Relaxed structures: amorphous Fe55Co23Hf11Ta11

A learned potential made each cell by melting and quenching, and DFT then relaxed it at 0 K.

A cell of the glass, with its volume free (23 Co, 55 Fe, 11 Hf and 11 Ta atoms), relaxed in r2SCAN:
100
Lattice="11.0034 0 0 0 11.0034 0 0 0 11.0034" pbc="T T T"
Co 5.98 0.17 0.079
Hf 8.649 0.624 0.121
Fe 9.537 4.863 0.235
Co 5.508 8.602 0.347
Fe 6.371 2.478 0.524
Co 7.079 4.734 0.516
Fe 3.318 6.128 0.683
Co 10.029 7.412 1.037
Co 10.92 0.997 1.399
Co 4.119 1.673 1.486
Co 10.571 9.783 1.491
Fe 2.015 10.499 1.481
Co 0.219 3.392 1.62
Fe 8.819 2.882 1.683
Fe 3.458 8.382 1.713
Fe 2.495 3.893 1.772
Ta 7.715 9.083 1.797
Fe 4.746 10.402 1.788
Fe 4.852 3.912 2.131
Hf 5.666 6.597 2.208
Ta 8.464 6.023 2.377
Ta 0.29 5.812 2.495
Co 1.279 8.135 2.514
Fe 1.806 1.633 2.6
Hf 6.625 1.029 2.929
Fe 7.022 3.794 2.93
Fe 9.149 10.998 3.059
Fe 9.824 8.302 3.263
Hf 2.969 5.87 3.441
Co 5.562 9.043 3.403
Fe 10.471 1.968 3.516
Fe 3.293 10.87 3.563
Fe 9.735 4.253 3.795
Fe 1.28 3.592 3.931
Hf 0.686 10.215 4.016
Fe 7.437 7.682 4.173
Hf 3.783 2.369 4.267
Fe 5.066 4.64 4.459
Co 7.586 9.986 4.487
Fe 8.377 2.602 4.724
Fe 0.795 7.475 4.714
Ta 3.331 8.613 4.667
Fe 7.286 5.173 4.756
Fe 9.525 6.521 4.772
Co 1.371 1.398 4.942
Fe 5.152 0.07 5.062
Co 6.09 2.617 5.173
Fe 5.212 6.814 5.229
Fe 0.588 5.226 5.272
Fe 9.662 0.688 5.405
Fe 5.805 8.963 5.966
Hf 9.592 9.026 5.994
Co 9.123 4.802 6.231
Ta 10.719 3.024 6.263
Fe 3.089 10.869 6.258
Ta 7.322 0.628 6.381
Ta 2.73 6.213 6.358
Ta 7.62 6.856 6.643
Fe 1.532 8.642 6.633
Fe 2.343 2.435 6.705
Fe 4.233 4.041 6.707
Hf 0.555 0.174 7.213
Fe 4.855 1.752 7.238
Hf 7.21 3.575 7.257
Ta 10.692 6.401 7.316
Fe 3.957 8.153 7.374
Co 5.528 5.817 7.528
Fe 7.326 9.506 7.582
Co 1.501 4.522 7.699
Fe 9.391 1.789 8.356
Ta 5.01 10.302 8.407
Co 0.015 8.811 8.543
Fe 9.192 10.496 8.536
Fe 2.763 0.895 8.622
Fe 8.735 7.985 8.592
Fe 0.766 2.478 8.72
Co 9.936 4.25 8.691
Co 1.805 7.09 8.682
Fe 2.335 9.573 8.657
Fe 3.186 3.268 8.827
Fe 6.147 7.712 8.813
Fe 6.948 1.173 8.972
Fe 3.643 5.618 8.977
Fe 7.905 5.568 9.034
Co 5.72 3.795 9.306
Fe 10.246 6.671 9.836
Fe 4.648 1.679 9.926
Fe 3.831 7.96 9.873
Fe 8.112 3.196 9.972
Fe 7.265 9.547 10.007
Fe 0.45 10.977 10.062
Hf 1.2 4.865 10.338
Co 5.55 6.064 10.328
Fe 9.612 9.097 10.51
Co 10.396 2.548 10.561
Fe 3.478 10.42 10.649
Co 4.034 3.93 10.947
Fe 7.725 7.119 10.91
Hf 1.306 8.278 10.937
Ta 2.075 1.944 10.983

A cell of the glass, with its volume free (23 Co, 55 Fe, 11 Hf and 11 Ta atoms), relaxed in r2SCAN:
100
Lattice="10.9908 0 0 0 10.9908 0 0 0 10.9908" pbc="T T T"
Fe 5.191 3.635 0.087
Fe 3.662 6.145 0.109
Co 10.52 4.83 0.304
Fe 8.454 9.316 0.26
Hf 1.225 0.638 0.585
Co 6.095 1.356 0.645
Fe 6.68 5.307 0.722
Fe 9.319 0.508 0.77
Hf 2.256 3.955 0.847
Ta 4.025 10.394 1.029
Hf 5.704 7.776 1.235
Fe 10.379 2.74 1.263
Fe 0.987 6.649 1.267
Fe 10.799 9.134 1.338
Co 3.754 1.941 1.501
Hf 8.899 6.947 1.748
Fe 6.8 10.335 1.697
Fe 4.648 5.173 2.127
Co 8.541 4.261 2.155
Fe 3.214 7.399 2.241
Fe 2.022 9.38 2.215
Fe 6.239 3.275 2.38
Co 10.603 0.804 2.75
Fe 1.242 2.547 2.745
Fe 8.965 9.94 2.735
Fe 8.012 1.535 2.752
Fe 5.302 0.89 2.906
Ta 0.008 4.999 2.958
Co 6.757 5.812 3.049
Fe 2.492 5.179 3.08
Fe 4.911 9.483 3.221
Fe 3.818 3.143 3.408
Ta 2.626 0.633 3.511
Fe 7.214 8.249 3.532
Fe 0.999 7.512 3.56
Fe 9.794 2.943 3.749
Co 0.513 9.973 3.77
Co 4.877 7.004 3.858
Co 9.81 8.099 3.978
Co 8.816 5.936 4.3
Fe 7.02 10.641 4.287
Fe 7.529 3.926 4.439
Fe 6.147 2.005 4.715
Co 5.113 4.649 4.737
Ta 3.015 8.806 4.682
Co 9.288 10.675 4.956
Co 0.021 1.31 5.066
Hf 1.621 3.407 5.157
Fe 2.51 6.09 5.168
Fe 4.612 10.96 5.331
Fe 6.731 6.452 5.446
Co 3.93 2.191 5.523
Fe 5.741 8.817 5.451
Fe 8.487 1.863 5.632
Fe 0.093 9.164 5.807
Co 10.023 3.836 5.901
Hf 10.741 6.31 5.937
Ta 8.338 8.543 6.038
Co 4.396 6.943 6.215
Hf 1.947 0.193 6.387
Co 3.709 4.579 6.716
Fe 8.069 4.704 6.71
Fe 1.926 7.913 6.679
Hf 6.872 0.042 7.039
Ta 5.878 3.017 7.017
Fe 0.133 2.361 7.332
Co 5.77 5.532 7.433
Ta 9.905 0.038 7.502
Fe 1.497 4.762 7.53
Ta 4.065 9.284 7.471
Fe 2.764 2.61 7.589
Co 4.425 0.822 7.676
Fe 6.236 7.959 7.814
Fe 10.143 8.22 7.767
Fe 8.494 2.46 8.039
Co 8.246 6.641 8.05
Fe 1.123 9.41 8.348
Fe 3.385 6.663 8.374
Fe 0.888 6.921 8.392
Ta 10.07 4.638 8.66
Fe 8.282 9.226 8.722
Fe 1.288 0.829 8.862
Fe 7.03 4.295 9.011
Fe 3.751 4.405 9.165
Fe 6.315 1.885 9.278
Fe 1.309 3.161 9.485
Fe 3.093 10.35 9.481
Fe 8.247 0.503 9.619
Co 5.567 6.046 9.698
Fe 10.258 1.886 9.768
Co 4.493 8.215 9.872
Hf 5.991 10.158 9.85
Co 10.469 10.194 9.946
Hf 3.765 1.737 9.964
Fe 1.461 5.566 10.036
Fe 7.274 7.538 10.16
Ta 10.145 7.478 10.161
Fe 8.499 5.546 10.367
Hf 2.012 8.401 10.673
Ta 8.093 2.929 10.96

A cell of the glass, with its volume free (23 Co, 55 Fe, 11 Hf and 11 Ta atoms), relaxed in r2SCAN:
100
Lattice="11.0084 0 0 0 11.0084 0 0 0 11.0084" pbc="T T T"
Co 2.039 6.485 0.23
Co 6.502 10.093 0.24
Fe 9.115 10.123 0.243
Ta 8.555 3.636 0.282
Ta 0.741 10.741 0.303
Fe 7.579 1.25 0.409
Fe 7.581 7.971 0.38
Co 0.195 2.76 0.509
Co 6.511 5.539 0.463
Hf 4.525 7.592 0.575
Fe 3.823 4.644 0.666
Ta 2.683 2.131 0.824
Fe 5.23 0.85 1.134
Fe 8.943 6.083 1.246
Co 3.138 10.555 1.426
Fe 1.377 4.511 1.499
Fe 9.813 1.205 1.671
Fe 5.406 3.064 2.029
Fe 1.625 8.565 2.039
Co 5.444 9.429 2.1
Co 0.232 6.628 2.19
Fe 10.087 3.998 2.386
Fe 2.785 6.268 2.429
Co 10.493 9.669 2.388
Fe 6.813 7.181 2.527
Hf 7.821 10.323 2.532
Co 1.226 0.34 2.675
Fe 7.373 4.759 2.729
Fe 5.057 5.402 2.661
Co 9.015 7.99 2.674
Fe 3.175 3.886 2.976
Co 3.347 1.577 3.248
Hf 7.823 2.302 3.173
Fe 0.994 2.6 3.153
Co 4.485 7.555 3.4
Fe 5.527 0.642 3.508
Co 9.319 5.758 3.679
Hf 3.419 9.922 3.773
Ta 1.019 5.132 4.226
Co 6.372 8.855 4.277
Hf 10.069 0.745 4.412
Fe 2.166 7.531 4.376
Fe 0.836 9.634 4.367
Fe 10.775 7.555 4.55
Hf 5.32 3.283 4.677
Fe 9.112 9.381 4.81
Fe 3.608 5.509 4.911
Hf 6.234 6.17 5.016
Fe 7.299 0.13 5.14
Co 1.557 0.949 5.07
Fe 8.183 4.361 5.124
Fe 10.403 3.294 5.181
Fe 8.447 7.272 5.187
Fe 2.441 3.172 5.26
Fe 3.947 1.113 5.493
Fe 5.163 10.181 5.696
Fe 4.201 7.862 5.769
Fe 8.236 2.112 6.118
Co 10.232 5.686 6.052
Fe 2.607 9.838 6.261
Fe 0.184 10.253 6.473
Fe 1.332 7.753 6.623
Fe 8.86 10.554 6.804
Fe 6.629 3.993 6.938
Fe 2.418 5.665 7.041
Hf 6.764 8.609 7.015
Ta 5.871 1.487 7.119
Fe 0.832 3.682 7.101
Fe 4.016 3.797 7.223
Co 5.202 5.899 7.329
Fe 9.128 3.992 7.41
Fe 7.991 6.161 7.355
Ta 9.934 8.113 7.454
Hf 2.588 1.444 7.587
Ta 10.384 1.526 7.571
Fe 4.454 10.467 7.837
Fe 10.714 5.656 8.313
Hf 3.786 7.873 8.438
Ta 1.407 9.696 8.591
Fe 7.778 2.486 8.892
Fe 1.341 7.065 9.035
Co 10.167 10.25 9.045
Ta 7.811 10.953 9.003
Fe 6.916 4.685 9.125
Co 8.307 8.496 9.234
Co 10.276 3.51 9.355
Fe 6.318 6.985 9.352
Co 5.783 9.252 9.353
Fe 4 2.687 9.524
Fe 4.483 5.278 9.486
Fe 5.701 1.064 9.636
Fe 1.137 1.583 9.634
Hf 1.867 4.292 9.598
Fe 8.752 6.142 9.776
Fe 9.712 1.361 10.215
Ta 3.673 10.688 10.171
Co 2.227 8.787 10.684
Fe 5.948 3.217 10.795
Ta 10.637 7.974 10.806
Co 10.776 5.304 10.98

A cell of the glass, with its volume free (23 Co, 55 Fe, 11 Hf and 11 Ta atoms), relaxed in r2SCAN:
100
Lattice="11.0159 0 0 0 11.0159 0 0 0 11.0159" pbc="T T T"
Co 9.743 7.791 0.159
Fe 3.467 7.487 0.34
Hf 7.632 9.79 0.294
Fe 10.401 10.157 0.386
Fe 0.484 4.045 0.504
Fe 5.926 7.53 0.543
Fe 0.511 1.338 0.645
Ta 3.343 0.949 0.753
Ta 3.043 4.995 0.864
Co 7.735 5.899 0.991
Co 4.99 9.75 0.998
Fe 0.874 6.742 1.084
Fe 6.987 3.434 1.262
Fe 5.912 1.078 1.534
Fe 4.618 3.18 1.574
Hf 1.725 9.376 1.594
Hf 8.629 1.195 1.954
Fe 2.137 2.846 2.055
Ta 9.275 4.07 2.23
Fe 9.733 6.469 2.181
Fe 7.508 7.961 2.351
Fe 9.867 8.862 2.365
Hf 5.567 5.677 2.629
Co 10.674 10.968 2.626
Co 10.945 2.387 2.738
Co 0.955 4.922 2.743
Fe 2.821 6.751 2.696
Fe 4.76 8.217 2.732
Fe 3.982 10.531 3.029
Fe 1.801 0.681 3.18
Fe 6.374 10.153 3.226
Co 3.394 4.405 3.38
Fe 0.547 7.414 3.472
Fe 6.529 3.366 3.588
Ta 4.226 1.924 3.726
Fe 7.973 5.706 3.771
Fe 2.566 8.656 4.06
Fe 8.538 10.028 4.227
Fe 7.184 1.185 4.365
Fe 10.317 5.407 4.434
Co 9.275 7.72 4.355
Fe 6.875 7.812 4.626
Fe 9.875 1.239 4.692
Co 4.407 6.828 4.825
Hf 1.242 2.783 4.863
Hf 0.295 9.843 4.925
Fe 4.755 9.195 5.018
Hf 1.989 5.782 5.12
Fe 2.793 10.793 5.283
Co 5.192 0.39 5.417
Co 6.237 5.346 5.351
Fe 4.203 4.023 5.5
Hf 8.54 3.535 5.555
Co 6.085 2.599 5.973
Co 0.027 7.258 5.991
Co 6.852 10.076 6.009
Fe 2.841 8.225 6.324
Fe 3.602 1.742 6.384
Fe 8.529 6.171 6.388
Fe 8.332 0.788 6.606
Fe 10.826 4.802 6.673
Hf 8.957 8.783 6.783
Fe 1.477 0.845 7.025
Fe 3.98 5.841 7.06
Hf 5.81 7.847 7.082
Fe 10.356 2.397 7.25
Co 10.435 10.963 7.358
Fe 4.098 10.244 7.529
Ta 2.086 3.593 7.567
Fe 0.8 8.944 7.571
Ta 6.454 4.859 7.742
Co 1.674 6.185 7.66
Fe 5.81 1.057 7.836
Fe 4.583 3.252 7.857
Fe 7.68 2.522 8.279
Fe 8.994 4.59 8.304
Fe 7.241 10.16 8.487
Ta 10.5 6.823 8.573
Ta 3.116 7.891 8.779
Fe 3.329 1.215 8.888
Co 0.171 4.309 9.052
Fe 0.613 2.076 9.308
Fe 3.711 4.99 9.259
Co 5.251 6.658 9.255
Fe 9.831 9.204 9.274
Ta 9.434 0.657 9.548
Hf 7.748 7.085 9.47
Co 5.511 8.913 9.639
Ta 1.238 10.698 9.562
Fe 1.558 5.907 10
Fe 5.394 0.193 10.073
Co 7.605 4.253 10.131
Ta 5.24 2.854 10.185
Co 1.063 8.336 10.246
Fe 2.467 3.044 10.32
Fe 3.416 9.858 10.297
Fe 7.35 1.523 10.493
Fe 9.437 2.962 10.649
Co 9.746 5.445 10.732
Co 5.597 5.242 11.012
